Relaxed point defects in Zn2H2SiO5 (Imm2)

Each is one defect in a periodic cell, named by the atoms that it adds and removes. Nearby atoms may have rearranged, and its site needn't be the most stable one. Unless it was free, the lattice is the bulk crystal's, which may come from another functional.

Cu in place of one Zn atom (CuH16O40Si8Zn15, charge -1), loosely relaxed in r2SCAN:
80
Lattice="8.4226 0 5.0888 -8.4226 0 5.0888 0 -10.7194 0" pbc="T T T"
H -0.609 -5.627 0.725
O -0.075 -8.806 1.035
O 0.098 -1.745 0.985
Zn 2.356 -7.006 2.549
O -1.489 -5.383 2.456
H -4.015 -9.405 2.558
Si -0.077 -9.091 2.629
Zn -2.507 -7.045 2.6
Zn -2.407 -3.65 2.553
Zn 2.468 -3.644 2.561
Si 0.059 -1.531 2.599
H -0.581 -5.38 2.806
O 4.583 -0.201 2.884
O -0.016 -10.679 3.016
O 1.492 -5.285 2.951
H 3.642 -0.04 3.037
O -1.278 -2.209 3.247
H -4.849 -10.521 3.266
O -1.475 -8.556 3.292
O 1.201 -8.388 3.335
O 1.419 -2.125 3.258
O -4.119 -3.58 3.54
O 4.205 -3.636 3.538
O -4.227 -7.119 3.568
O 4.078 -7.125 3.598
H 4.998 -0.114 3.773
H 1.194 -5.279 3.892
O -5.474 -0.042 4.776
H -8.275 -6.79 5.104
Zn 6.794 -1.767 5.109
Zn -1.715 -1.701 5.105
Zn 1.758 -1.666 5.136
Zn -6.588 -1.604 5.093
Zn -1.845 -9.061 5.157
Zn 6.647 -9.005 5.157
Zn 1.588 -8.908 5.174
Si -4.3 -6.925 5.193
Si 4.114 -6.926 5.207
Si -4.168 -3.775 5.159
Si 4.232 -3.789 5.152
H -4.602 -0.036 5.211
O 2.501 -10.617 5.306
Cu -6.769 -9.403 5.307
O 5.869 -0.068 5.342
O 0.356 -5.263 5.475
O -2.687 -0.063 5.502
O -4.181 -5.338 5.582
O 4.209 -5.349 5.637
H -0.578 -5.358 5.709
O -2.968 -7.614 5.831
O -5.668 -7.478 5.819
O -2.806 -3.167 5.805
O 5.603 -3.167 5.78
O -5.514 -3.114 5.8
O 2.921 -3.092 5.817
O 5.426 -7.641 5.865
O 2.756 -7.506 5.878
H 3.075 -10.538 6.102
O -0.137 -8.956 6.123
O 0.009 -1.75 6.078
H 5.247 -0.097 6.095
H 0.816 -5.3 6.345
H -3 -0.089 6.442
O 4.064 -10.298 7.505
Si -0.087 -9.132 7.744
Zn -2.638 -7.139 7.694
Zn -2.477 -3.678 7.67
Zn 2.559 -3.579 7.678
Si 0.02 -1.569 7.692
Zn 2.41 -7.117 7.778
O -1.711 -5.44 7.85
O 1.678 -5.293 7.918
O -0.08 -0.007 8.136
O 1.394 -2.16 8.332
O -1.48 -8.557 8.381
O 1.203 -8.441 8.394
O -1.283 -2.292 8.354
H -1.127 -5.524 8.634
H 1.068 -5.276 8.68
O -0.127 -5.864 10.081

Cu in place of one Zn atom (CuH16O40Si8Zn15, atomic moments summing to 1 μB), loosely relaxed in r2SCAN:
80
Lattice="8.4226 0 5.0888 -8.4226 0 5.0888 0 -10.7194 0" pbc="T T T"
H 0.014 -6.742 0.109
H -0.661 -5.516 0.755
O -0.026 -8.759 1.012
O 0.115 -1.73 0.968
O -1.513 -5.359 2.492
Si -0.046 -9.067 2.626
Zn -2.51 -7.025 2.626
Zn 2.406 -6.986 2.612
Zn -2.425 -3.617 2.558
Zn 2.476 -3.639 2.561
Si 0.053 -1.522 2.585
H -0.608 -5.365 2.843
O 1.513 -5.29 2.931
O 4.594 -0.157 2.892
O 0.017 -10.656 2.957
H 3.663 -0.061 3.138
H -4.864 -10.492 3.214
O -1.303 -2.161 3.23
O 1.407 -2.13 3.24
O -1.426 -8.522 3.292
O 1.256 -8.405 3.315
O -4.142 -3.653 3.532
O 4.211 -3.659 3.533
O -4.244 -7.211 3.584
O 4.123 -7.147 3.615
H 5.061 -0.103 3.756
H 1.19 -5.274 3.867
O -5.63 -10.645 4.899
O 8.251 -5.804 5.043
Zn -1.816 -9.089 5.15
Si 4.232 -3.801 5.148
Zn 6.794 -1.781 5.104
Zn -6.59 -1.678 5.067
Zn -1.739 -1.712 5.108
Zn 1.74 -1.696 5.124
H -4.718 -10.639 5.248
Cu -6.738 -9.13 5.214
Zn 1.621 -8.954 5.156
Zn 6.634 -8.997 5.158
Si -4.278 -6.99 5.202
Si 4.13 -6.939 5.224
Si -4.173 -3.831 5.15
O 2.53 -10.657 5.261
O 0.347 -5.258 5.435
O 5.913 -0.062 5.363
O -2.732 -0.063 5.47
O -4.286 -5.402 5.588
O 4.206 -5.362 5.647
H -0.587 -5.317 5.683
O -2.917 -7.613 5.827
O -2.785 -3.256 5.767
O 5.596 -3.167 5.778
O -5.486 -3.109 5.799
O 2.908 -3.114 5.801
O -5.615 -7.622 5.885
O 5.438 -7.65 5.896
O 2.768 -7.54 5.881
H 3.11 -10.589 6.05
O -0.098 -8.983 6.141
O -0.007 -1.728 6.074
H 5.291 -0.095 6.113
H 0.811 -5.303 6.3
H -3.037 -0.086 6.414
O 4.076 -10.269 7.494
H 4.284 -9.331 7.582
Zn 2.551 -3.617 7.65
Zn -2.594 -7.127 7.696
Zn -2.48 -3.69 7.662
Si 0.018 -1.588 7.689
Si -0.079 -9.177 7.754
Zn 2.406 -7.108 7.75
O -1.679 -5.437 7.843
O 1.654 -5.325 7.923
O -0.069 -0.032 8.189
O 1.411 -2.171 8.306
O -1.43 -8.536 8.397
O 1.25 -8.519 8.425
O -1.277 -2.316 8.352
H -1.125 -5.498 8.649
H 1.036 -5.291 8.676

Cu in place of one Zn atom (CuH16O40Si8Zn15, charge +1), loosely relaxed in r2SCAN:
80
Lattice="8.4226 0 5.0888 -8.4226 0 5.0888 0 -10.7194 0" pbc="T T T"
O 0.24 -4.962 0.642
O 0.262 -8.867 0.923
O -0.295 -1.929 1.046
H -0.634 -5.011 1.102
H 0.84 -5.255 1.4
Si 0.153 -9.148 2.551
Zn -2.4 -7.036 2.587
Zn -2.667 -3.578 2.638
Si -0.197 -1.612 2.633
H -3.975 -1.092 2.581
Zn 2.641 -7.141 2.673
O -1.661 -5.238 2.663
Zn 2.417 -3.645 2.699
O 4.601 -10.32 2.833
O 1.644 -5.469 2.811
O 0.038 -0.018 2.884
H 3.722 -10.699 2.968
H -4.614 -10.473 3.099
O -1.182 -8.465 3.194
O 1.513 -8.614 3.252
O 1.063 -2.39 3.32
O -1.607 -2.05 3.334
O -4.156 -7.16 3.528
H -1.119 -5.167 3.489
O 4.373 -7.045 3.563
H 1.028 -5.494 3.57
O 4.141 -3.654 3.601
O -4.41 -3.63 3.574
H 5.037 -10.387 3.716
O -5.083 -9.973 4.552
O -0.281 -4.939 4.958
H -4.256 -9.943 5.096
Zn 1.867 -9.132 5.11
Cu -6.476 -9.012 5.092
Zn -1.589 -8.986 5.051
Zn 6.902 -8.89 5.109
Si -4.124 -6.969 5.135
H -0.144 -3.991 5.107
Zn 1.528 -1.824 5.148
Zn 6.439 -1.641 5.118
Si 4.334 -6.935 5.184
Si -4.377 -3.832 5.187
Si 4.076 -3.823 5.217
Zn -7.523 -3.072 5.165
Zn -1.97 -1.627 5.21
O 5.876 -10.532 5.282
O 2.527 -0.203 5.268
O -2.643 -10.563 5.541
O -4.256 -5.418 5.601
O -2.74 -7.547 5.739
O 4.248 -5.379 5.681
O 3.005 -7.674 5.786
O 5.713 -7.522 5.809
H -0.768 -5.24 5.761
O 2.625 -3.344 5.785
O -3.084 -3.106 5.84
O -5.442 -7.653 5.89
O -5.746 -3.295 5.88
O 5.285 -2.994 5.916
H 5.269 -10.476 6.053
O 0.111 -9.03 6.06
O -0.201 -1.969 6.107
H 3.125 -0.255 6.051
H -2.986 -10.501 6.481
O 4.177 -0.211 7.376
O -1.53 -5.347 7.495
Zn 2.552 -7.242 7.632
Zn -2.366 -7.122 7.623
Zn 2.322 -3.874 7.63
Si 0.054 -9.303 7.662
Zn -2.6 -3.714 7.658
Si -0.172 -1.736 7.721
H -0.633 -5.324 7.864
O 1.534 -5.623 8.055
O -0.008 -0.156 8.068
O 1.431 -8.72 8.325
O -1.235 -8.55 8.305
O 1.038 -2.597 8.392
O -1.569 -2.228 8.395
H 1.23 -5.674 8.98

N in place of one O atom (H16NO39Si8Zn16, charge -1), loosely relaxed in r2SCAN:
80
Lattice="8.4226 0 5.0888 -8.4226 0 5.0888 0 -10.7194 0" pbc="T T T"
O 0.002 -5.257 0.182
H -0.75 -5.359 0.794
H 0.753 -5.357 0.794
N -0.002 -9.019 0.985
O -0.001 -1.71 1.028
Zn -2.464 -7.173 2.543
Zn 2.466 -7.172 2.543
Si 0 -9.176 2.616
Zn -2.491 -3.642 2.569
Zn 2.495 -3.64 2.568
O -1.65 -5.389 2.686
O 1.653 -5.386 2.683
Si 0.002 -1.55 2.65
H 3.549 -10.651 2.885
H -3.556 -10.641 2.893
O 0.001 -0.023 3.208
O -1.355 -8.548 3.323
O 1.355 -8.547 3.324
O -1.35 -2.224 3.268
O 1.357 -2.219 3.266
H -1.023 -5.395 3.427
H 1.021 -5.392 3.42
H -4.997 -10.69 3.504
H 4.993 -10.692 3.49
O -4.191 -7.092 3.524
O 4.192 -7.093 3.523
O -4.21 -3.572 3.538
O 4.213 -3.571 3.538
O -5.73 -0.002 5.009
O 5.726 -0.003 4.998
Zn -6.789 -9.003 5.143
Zn 6.787 -9.007 5.141
Si -4.195 -6.923 5.137
Si 4.199 -6.922 5.136
Si -4.219 -3.776 5.147
Si 4.223 -3.776 5.147
Zn -6.714 -1.683 5.123
Zn -1.726 -1.704 5.125
Zn 1.732 -1.701 5.126
Zn 6.714 -1.682 5.121
Zn -1.732 -9.02 5.156
Zn 1.735 -9.019 5.156
O -0.002 -5.355 5.217
O -2.612 -0.013 5.416
O 2.621 -0.011 5.42
H -4.891 -10.715 5.497
H 4.881 -10.718 5.476
O -4.27 -5.346 5.575
O 4.274 -5.346 5.577
O -5.505 -7.621 5.786
O 5.506 -7.623 5.786
O -2.816 -7.495 5.777
O 2.819 -7.493 5.777
H -0.757 -5.387 5.831
H 0.754 -5.384 5.829
O -2.85 -3.177 5.788
O 2.855 -3.177 5.788
O -5.547 -3.104 5.808
O 5.55 -3.104 5.809
O 0.001 -8.997 6.079
O 0.003 -1.809 6.091
H -3.063 -0.014 6.296
H 3.063 -0.01 6.305
O -3.942 -10.689 7.724
O 3.934 -10.688 7.736
Si 0.002 -9.16 7.69
Zn -2.506 -7.116 7.669
Zn 2.508 -7.115 7.669
Zn -2.495 -3.623 7.659
Zn 2.497 -3.622 7.658
Si 0.002 -1.587 7.698
O -1.648 -5.364 7.82
O 1.65 -5.362 7.819
O 0.003 -0.019 8.125
O -1.357 -8.527 8.309
O 1.359 -8.524 8.312
O -1.336 -2.233 8.359
O 1.34 -2.232 8.36
H -1.025 -5.361 8.564
H 1.028 -5.359 8.563

N in place of one O atom (H16NO39Si8Zn16, charge +1), loosely relaxed in r2SCAN:
80
Lattice="8.4226 0 5.0888 -8.4226 0 5.0888 0 -10.7194 0" pbc="T T T"
H -0.713 -6.735 0.884
O -0.113 -1.719 0.852
N 0.121 -8.527 1
O 0.215 -7.024 0.979
H 1.203 -5.927 2.051
Zn 2.382 -3.587 2.466
Zn -2.609 -3.518 2.485
Si -0.107 -1.475 2.457
Si 0.081 -8.98 2.684
Zn 3.213 -8.258 2.669
Zn -2.412 -6.925 2.717
O 1.655 -5.406 2.741
O -0.051 -10.591 2.773
O -1.686 -5.16 2.896
O 3.882 -10.176 3.134
O 1.22 -2.146 3.135
O -1.48 -2.039 3.124
H -3.528 -10.47 3.158
O 1.452 -8.518 3.42
O -1.183 -8.281 3.419
O -4.37 -3.634 3.434
O 4.104 -3.582 3.44
H 4.767 -10.245 3.567
O -4.179 -7.164 3.589
O 4.467 -7.169 3.627
H 1.169 -5.567 3.603
H -1.089 -5.089 3.66
H 3.3 -10.507 3.887
O -2.772 -10.594 4.933
H -0.005 -6.69 5.013
O 0.289 -5.768 4.959
Zn -6.8 -1.704 4.976
Zn 1.538 -1.745 5.02
Zn -1.897 -1.638 4.999
Zn 6.573 -1.617 5.002
O 5.807 -10.542 5.119
Zn -6.638 -9.041 5.087
Zn 6.83 -8.912 5.14
Si -4.347 -3.798 5.053
Si 4.107 -3.744 5.057
Zn -1.751 -8.963 5.173
Si -4.14 -6.922 5.206
Si 4.374 -6.889 5.22
H -3.685 -10.594 5.268
Zn 1.786 -8.956 5.295
O 2.507 -0.058 5.309
O -5.814 -0.068 5.422
O 4.156 -5.308 5.537
O -4.352 -5.353 5.551
O -5.696 -3.153 5.692
O -2.997 -3.112 5.67
O 2.726 -3.145 5.674
O 5.433 -3.05 5.704
O -2.703 -7.38 5.834
H 0.755 -5.576 5.811
H 5.272 -10.491 5.949
O -5.298 -7.831 5.889
O 3.137 -7.696 5.918
O 5.799 -7.341 5.888
O -0.178 -1.624 5.98
O 0.001 -8.858 6.103
H 3.129 -0.143 6.057
H -5.543 -0.141 6.355
O 4.418 -10.249 7.415
H 4.165 -9.318 7.499
O 1.479 -5.402 7.453
Zn 2.35 -3.634 7.537
Zn -2.604 -3.541 7.533
Si -0.126 -1.497 7.603
Si 0.055 -9.086 7.716
Zn 2.542 -7.01 7.691
Zn -2.286 -6.873 7.678
H 0.593 -5.394 7.856
O -1.521 -5.13 8.048
O -0.028 -10.664 8.105
O 1.196 -2.221 8.226
O -1.509 -2.079 8.222
O 1.474 -8.538 8.302
O -1.23 -8.353 8.373
H -1.39 -5.037 9.007

N in place of one O atom (H16NO39Si8Zn16, atomic moments summing to 0.7 μB), loosely relaxed in r2SCAN:
80
Lattice="8.4226 0 5.0888 -8.4226 0 5.0888 0 -10.7194 0" pbc="T T T"
H -0.029 -6.389 0.337
H -0.036 -4.781 0.545
O -0.003 -8.848 0.967
O -0.004 -1.829 0.979
Si -0.004 -9.115 2.573
Zn -2.485 -7.063 2.565
Zn 2.479 -7.066 2.565
Zn -2.489 -3.619 2.583
Zn 2.477 -3.638 2.583
Si -0.001 -1.572 2.585
O -3.898 -10.681 2.671
O 3.903 -10.62 2.663
O -1.659 -5.34 2.841
O -0.009 -10.701 2.948
O 1.646 -5.35 2.88
H 4.779 -0.209 2.931
H -4.811 -0.085 2.96
O -1.342 -8.49 3.248
O 1.345 -8.504 3.24
O -1.341 -2.192 3.259
O 1.345 -2.186 3.252
H -3.365 -10.694 3.501
H 3.362 -10.657 3.487
O -4.211 -7.094 3.53
O 4.206 -7.091 3.53
H -0.996 -5.346 3.549
O 4.212 -3.537 3.549
O -4.214 -3.545 3.552
H 1.088 -5.356 3.678
O -2.614 -10.699 5.117
O 2.612 -10.694 5.111
Zn -6.674 -9.005 5.111
Zn -1.709 -8.964 5.104
Zn 1.704 -8.96 5.101
Zn 6.667 -9.009 5.11
Si -4.22 -6.904 5.139
Si 4.219 -6.903 5.14
Zn -6.688 -1.707 5.122
Zn -1.714 -1.716 5.114
Zn 1.71 -1.711 5.109
Zn 6.685 -1.706 5.117
Si -4.223 -3.768 5.159
Si 4.215 -3.763 5.156
O 0.065 -5.36 5.345
O -5.818 -10.716 5.384
O 5.812 -10.718 5.384
H 3.472 -10.687 5.545
H -3.472 -10.685 5.555
O -4.14 -5.338 5.589
O 4.139 -5.335 5.584
O -2.912 -7.609 5.799
O 2.905 -7.603 5.795
O -5.6 -7.495 5.773
O 5.596 -7.499 5.774
O -5.603 -3.19 5.799
O 5.596 -3.184 5.793
O -2.91 -3.071 5.822
O 2.902 -3.068 5.819
H -0.732 -5.366 5.91
H 0.773 -5.357 6.023
O -0.002 -8.993 6.093
O -0.001 -1.683 6.091
H -5.387 0 6.275
H 5.381 -0.005 6.274
Zn -2.52 -7.094 7.644
Zn 2.516 -7.086 7.64
Si 0.001 -9.133 7.713
O -1.643 -5.358 7.713
O 1.642 -5.348 7.717
Zn -2.504 -3.627 7.658
Zn 2.509 -3.612 7.656
Si -0.002 -1.546 7.711
O -0.001 -10.7 8.175
O -1.349 -8.489 8.35
O 1.359 -8.499 8.342
O -1.362 -2.182 8.337
O 1.351 -2.189 8.345
H -0.976 -5.375 8.43
H 0.983 -5.365 8.442
N -0.008 -5.505 9.996
